Relaxed point defects in Si2ON2 (Cmc21)

Each is one defect in a periodic cell, named by the atoms that it adds and removes. Nearby atoms may have rearranged, and its site needn't be the most stable one. Unless it was free, the lattice is the bulk crystal's, which may come from another functional.

One interstitial Co atom (CoN32O16Si32, charge -3), loosely relaxed in r2SCAN:
81
Lattice="8.8851 -5.5014 0 -8.8851 -5.5014 0 0 -5.5014 -9.7122" pbc="T T T"
Si 2.859 -12.927 -9.702
Si -7.288 -10.227 -9.692
Si -1.585 -10.225 -9.691
Si 1.604 -10.127 -9.684
Si 7.294 -10.125 -9.682
Si -2.848 -7.424 -9.7
O 0.014 -15.389 -9.462
O 4.448 -12.643 -9.491
O -0.001 -9.888 -9.466
N 2.482 -14.436 -8.951
N -6.88 -11.721 -8.965
N -1.998 -11.717 -8.963
N 1.961 -11.676 -8.958
N 6.934 -11.674 -8.956
Co 4.45 -9.031 -8.963
N -2.47 -14.375 -8.943
N -2.468 -8.932 -8.949
N 2.485 -8.879 -8.944
Si -1.609 -11.897 -7.312
Si 1.585 -11.798 -7.284
Si -6.024 -9.093 -7.286
Si -2.851 -9.092 -7.285
Si 1.618 -6.398 -7.313
Si -1.576 -6.297 -7.282
Si 3.219 -9.139 -7.176
Si 5.679 -9.138 -7.178
O 0.001 -12.118 -7.061
O 0.008 -6.621 -7.059
O -4.438 -9.371 -7.048
N -2.52 -13.092 -6.507
N 2.47 -13.087 -6.532
N -6.916 -10.355 -6.542
N -1.962 -10.353 -6.538
N 2.036 -10.332 -6.522
N 6.86 -10.331 -6.521
N -2.463 -7.585 -6.53
N 2.533 -7.589 -6.509
O 4.446 -9.227 -5.945
Si -1.559 -10.206 -4.876
Si 1.616 -10.175 -4.876
Si -6.027 -7.442 -4.862
Si -2.849 -7.44 -4.86
Si 2.917 -7.444 -4.855
Si 5.984 -7.442 -4.853
Si -1.605 -4.672 -4.875
Si 1.57 -4.707 -4.878
O 0.022 -9.898 -4.67
O -0.011 -4.399 -4.668
O -4.439 -7.174 -4.639
O 4.45 -7.01 -4.466
N -1.937 -11.693 -4.092
N 1.979 -11.68 -4.096
N -6.439 -8.94 -4.113
N -2.435 -8.938 -4.111
N 2.439 -8.91 -4.056
N 6.458 -8.908 -4.054
N -1.972 -6.175 -4.095
N 1.95 -6.194 -4.095
O -4.437 -9.523 -2.375
Si -2.869 -9.083 -2.437
Si 2.857 -9.07 -2.415
Si -7.263 -6.345 -2.416
Si -1.611 -6.344 -2.416
Si 1.563 -6.322 -2.427
Si 7.334 -6.32 -2.423
Si -2.847 -3.568 -2.413
Si 2.879 -3.584 -2.439
O 0.029 -12.147 -2.197
O 4.448 -9.335 -2.22
O -0.018 -6.646 -2.202
N -1.937 -10.316 -1.664
N 1.958 -10.325 -1.663
N -6.32 -7.573 -1.71
N -2.554 -7.571 -1.707
N 2.473 -7.566 -1.654
N 6.423 -7.565 -1.653
N -1.948 -4.823 -1.662
N 1.947 -4.818 -1.667
O -4.439 -6.165 -0.211
Si -5.673 -7.341 -0.049
Si -3.203 -7.338 -0.047

One interstitial Co atom (CoN32O16Si32, charge -2, atomic moments summing to 0.5 μB), loosely relaxed in r2SCAN:
81
Lattice="8.8851 -5.5014 0 -8.8851 -5.5014 0 0 -5.5014 -9.7122" pbc="T T T"
Si 2.862 -12.929 -9.706
Si -7.293 -10.214 -9.694
Si -1.581 -10.214 -9.694
Si 1.588 -10.147 -9.694
Si 7.308 -10.147 -9.694
Si -2.852 -7.427 -9.706
O 0.012 -15.372 -9.456
O 4.448 -12.623 -9.488
O -0.001 -9.868 -9.459
N 2.492 -14.437 -8.953
N -6.909 -11.72 -8.96
N -1.965 -11.719 -8.959
N 1.956 -11.68 -8.959
N 6.939 -11.679 -8.958
Co 4.449 -9.117 -9.026
N -2.481 -8.935 -8.952
N -2.494 -14.402 -8.949
N 2.506 -8.902 -8.949
Si -1.588 -11.873 -7.3
Si 1.59 -11.8 -7.282
Si -6.019 -9.088 -7.284
Si -2.857 -9.088 -7.284
Si 1.599 -6.373 -7.301
Si -1.579 -6.3 -7.281
Si 3.16 -9.104 -7.198
Si 5.737 -9.104 -7.198
O 0.009 -12.119 -7.042
O -4.438 -9.382 -7.041
O 0.001 -6.622 -7.043
N -2.516 -13.076 -6.518
N 2.483 -13.08 -6.531
N -6.924 -10.341 -6.537
N -1.952 -10.34 -6.536
N 2.026 -10.32 -6.535
N 6.872 -10.32 -6.535
N -2.474 -7.579 -6.53
N 2.529 -7.574 -6.519
O 4.448 -9.283 -6.081
Si -1.553 -10.195 -4.872
Si 1.616 -10.171 -4.878
Si -6.022 -7.436 -4.86
Si -2.853 -7.435 -4.859
Si 2.901 -7.43 -4.855
Si 5.997 -7.429 -4.854
Si -1.605 -4.669 -4.878
Si 1.564 -4.694 -4.872
O 0.026 -9.884 -4.663
O -0.015 -4.384 -4.662
O -4.438 -7.164 -4.624
O 4.449 -7.033 -4.509
N -1.933 -11.688 -4.096
N 1.979 -11.677 -4.096
N -6.428 -8.937 -4.107
N -2.446 -8.936 -4.106
N 2.459 -8.911 -4.069
N 6.438 -8.91 -4.068
N -1.97 -6.174 -4.096
N 1.945 -6.187 -4.096
Si -2.863 -9.083 -2.434
Si 2.862 -9.072 -2.418
Si -7.267 -6.341 -2.417
Si -1.609 -6.34 -2.416
Si 1.558 -6.325 -2.428
Si 7.337 -6.325 -2.427
Si -2.852 -3.57 -2.418
Si 2.873 -3.582 -2.435
O -4.437 -9.498 -2.3
O 0.03 -12.151 -2.195
O 4.448 -9.35 -2.204
O -0.02 -6.65 -2.197
N -1.932 -10.319 -1.667
N 1.96 -10.324 -1.662
N -6.328 -7.574 -1.69
N -2.547 -7.573 -1.69
N 2.476 -7.566 -1.66
N 6.419 -7.566 -1.659
N -1.949 -4.822 -1.661
N 1.942 -4.819 -1.668
O -4.437 -6.275 -0.113
Si -5.746 -7.346 -0.022
Si -3.128 -7.346 -0.021

One interstitial Co atom (CoN32O16Si32, atomic moments summing to 1.1 μB), loosely relaxed in r2SCAN:
81
Lattice="8.8851 -5.5014 0 -8.8851 -5.5014 0 0 -5.5014 -9.7122" pbc="T T T"
Si -7.301 -10.181 -9.704
Si 7.303 -10.182 -9.705
O -4.442 -12.588 -9.473
O 4.445 -12.589 -9.473
O 0.002 -9.853 -9.49
O 0.001 -15.31 -9.382
N -2.516 -14.438 -8.965
N 2.518 -14.437 -8.965
N -6.962 -11.698 -8.978
N -1.94 -11.685 -8.96
N 1.944 -11.684 -8.96
N 6.963 -11.698 -8.979
N -2.505 -8.934 -8.96
N 2.509 -8.933 -8.959
Si -1.573 -11.822 -7.286
Si 1.577 -11.822 -7.286
Si -6.001 -9.076 -7.291
Si -2.862 -9.058 -7.279
Si 2.864 -9.057 -7.278
Si 6.003 -9.076 -7.291
Si -1.391 -6.411 -7.33
Si 1.391 -6.41 -7.33
O 0 -7.332 -7.2
Co 0.002 -4.491 -7.174
O 0.002 -12.169 -7.042
O -4.437 -9.412 -7.019
O 4.44 -9.409 -7.016
N -2.5 -13.068 -6.533
N 2.504 -13.067 -6.532
N -6.992 -10.307 -6.545
N -1.939 -10.313 -6.531
N 1.942 -10.313 -6.531
N 6.995 -10.308 -6.546
N -2.508 -7.535 -6.544
N 2.508 -7.533 -6.544
Si -1.57 -10.17 -4.859
Si 1.572 -10.169 -4.859
Si -6.003 -7.413 -4.859
Si -2.864 -7.414 -4.877
Si 2.866 -7.414 -4.878
Si 6.006 -7.414 -4.859
Si -1.586 -4.667 -4.835
Si 1.589 -4.666 -4.834
O 0.001 -9.86 -4.6
O -4.434 -7.089 -4.603
O 4.437 -7.09 -4.605
O 0.001 -4.32 -4.605
N -1.95 -11.68 -4.102
N 1.953 -11.679 -4.102
N -6.366 -8.929 -4.102
N -2.487 -8.922 -4.108
N 2.49 -8.921 -4.108
N 6.369 -8.93 -4.103
N -1.938 -6.178 -4.103
N 1.942 -6.178 -4.102
Si -2.851 -9.073 -2.434
Si 2.853 -9.073 -2.434
Si -7.314 -6.331 -2.43
Si -1.574 -6.321 -2.425
Si 1.577 -6.32 -2.425
Si 7.316 -6.332 -2.43
Si -2.889 -3.574 -2.426
Si 2.891 -3.574 -2.425
O 0.001 -12.18 -2.195
O -4.422 -9.408 -2.182
O 4.424 -9.408 -2.183
O 0.001 -6.633 -2.185
N -1.911 -10.309 -1.677
N 1.913 -10.309 -1.677
N -6.373 -7.565 -1.681
N -2.491 -7.565 -1.674
N 2.494 -7.564 -1.674
N 6.375 -7.566 -1.681
N -1.958 -4.814 -1.675
N 1.961 -4.813 -1.675
Si -2.873 -7.418 -0.004
Si 2.875 -7.418 -0.004
Si -1.574 -4.668 -0.001
Si 1.578 -4.668 -0.001
Si -2.868 -1.92 -0.002
Si 2.871 -1.919 -0.002

One interstitial Co atom (CoN64O32Si64, charge +2, atomic moments summing to 2.9 μB), relaxed in r2SCAN:
161
Lattice="-8.8851 0 9.7122 8.8851 0 9.7122 -8.8851 11.0029 0" pbc="T T T"
N -6.372 7.572 0.759
Si -2.925 1.95 2.417
Si -1.586 4.662 2.417
Si -5.984 7.42 2.428
Si -7.305 10.143 2.409
Co 0.001 1.831 2.452
O -4.413 7.087 2.688
O -8.885 9.862 2.656
N -1.796 0.774 3.122
N 1.796 0.774 3.122
N -2.526 3.438 3.185
N -6.929 6.196 3.181
N -6.357 8.958 3.18
Si -1.583 0.85 4.885
Si 1.583 0.851 4.885
Si -6.032 3.584 4.855
Si -2.895 3.595 4.872
Si -7.315 6.338 4.851
Si -1.564 6.329 4.872
Si -11.766 9.082 4.864
Si -6.004 9.082 4.864
O 0 1.252 5.029
O -4.459 3.916 5.106
O -8.885 6.676 5.088
O -4.44 9.423 5.109
N -6.392 2.07 5.608
N -2.532 2.068 5.607
N 2.532 2.069 5.607
N -6.955 4.826 5.607
N -1.94 4.812 5.611
N -6.386 7.579 5.608
N -2.508 7.563 5.606
N -10.816 10.336 5.588
N -6.954 10.336 5.589
Si -6.03 1.931 7.278
Si -2.894 1.922 7.297
Si 2.894 1.923 7.297
Si -7.32 4.683 7.279
Si -1.572 4.674 7.292
Si 1.571 4.674 7.292
Si -11.756 7.428 7.283
Si -6.014 7.428 7.283
Si -2.874 7.421 7.283
Si -10.46 10.177 7.281
Si -7.311 10.177 7.281
Si -1.566 10.167 7.284
O -4.465 1.586 7.543
O 4.464 1.586 7.543
O -8.885 4.348 7.544
O 0 4.339 7.53
O -4.445 7.1 7.533
O -8.885 9.862 7.504
N -6.985 0.698 8.045
N -1.947 0.685 8.028
N 1.948 0.685 8.028
N -6.389 3.44 8.035
N -2.512 3.434 8.037
N 2.512 3.435 8.037
N -10.826 6.189 8.036
N -6.944 6.19 8.036
N -1.94 6.187 8.04
N 1.94 6.187 8.04
N -11.385 8.941 8.035
N -6.385 8.941 8.034
N -2.506 8.938 8.037
Si -7.286 0.82 9.713
Si -1.57 0.832 9.706
Si 1.571 0.832 9.706
Si 7.286 0.82 9.712
Si -11.759 3.604 9.694
Si -6.011 3.605 9.695
Si -2.867 3.581 9.715
Si 2.867 3.581 9.715
Si -10.454 6.343 9.705
Si -7.316 6.343 9.705
Si -1.571 6.334 9.715
Si 1.571 6.334 9.715
Si -14.88 9.068 9.703
Si -11.748 9.087 9.713
Si -6.022 9.087 9.712
Si -2.89 9.068 9.703
O 0 1.167 9.942
O -4.445 3.895 9.971
O 4.445 3.895 9.971
O -8.885 6.654 9.966
O 0 6.667 9.966
O -13.32 9.416 9.962
O -4.45 9.416 9.962
O -8.885 1.184 10.155
N -6.414 2.095 10.48
N -2.505 2.066 10.467
N 2.505 2.066 10.466
N 6.414 2.094 10.48
N -10.82 4.824 10.464
N -6.95 4.824 10.464
N -1.944 4.823 10.467
N 1.944 4.823 10.467
N -11.379 7.574 10.467
N -6.391 7.574 10.467
N -2.513 7.571 10.472
N -15.816 10.321 10.461
N -10.82 10.326 10.463
N -6.95 10.326 10.463
N -1.954 10.321 10.461
Si -5.96 1.95 12.129
Si -2.85 1.916 12.143
Si 2.85 1.916 12.143
Si -7.3 4.662 12.129
Si -1.573 4.683 12.141
Si 1.573 4.682 12.141
Si -11.726 7.421 12.142
Si -6.045 7.422 12.142
Si -2.902 7.42 12.14
Si -1.58 10.143 12.121
Si -10.452 10.169 12.137
Si -7.319 10.17 12.137
O -8.885 4.063 12.325
O -4.433 1.545 12.401
O 4.433 1.544 12.401
O 0 4.367 12.394
O -4.473 7.087 12.4
O -8.885 9.836 12.382
N -1.932 0.676 12.895
N 1.932 0.676 12.895
N -6.361 3.438 12.898
N -2.504 3.433 12.889
N 2.504 3.434 12.889
N -10.754 6.175 12.886
N -7.017 6.175 12.886
N -1.957 6.196 12.893
N -11.376 8.93 12.9
N -6.394 8.93 12.9
N -2.529 8.958 12.893
Si -1.567 0.826 14.569
Si 1.567 0.826 14.569
Si -5.991 3.595 14.584
Si -2.853 3.584 14.567
Si -7.322 6.33 14.584
Si -1.57 6.338 14.563
Si -11.753 9.081 14.572
Si -6.017 9.081 14.572
O 0 1.154 14.825
O -4.426 3.917 14.818
O -4.445 9.423 14.821
O -8.885 6.652 14.859
N -2.493 2.071 15.32
N -6.945 4.813 15.323
N -1.93 4.826 15.319
N -6.377 7.563 15.319
N -2.499 7.579 15.321
N -10.825 10.321 15.329
N -6.945 10.321 15.329
Si -2.855 1.931 16.99
Si -1.565 4.683 16.991
Si -6.011 7.421 16.996
Si -7.319 10.167 16.996
O -4.44 7.1 17.245
O -8.885 9.84 17.263
N -2.496 3.44 17.747
N -6.379 8.938 17.749
N -1.901 0.698 17.757
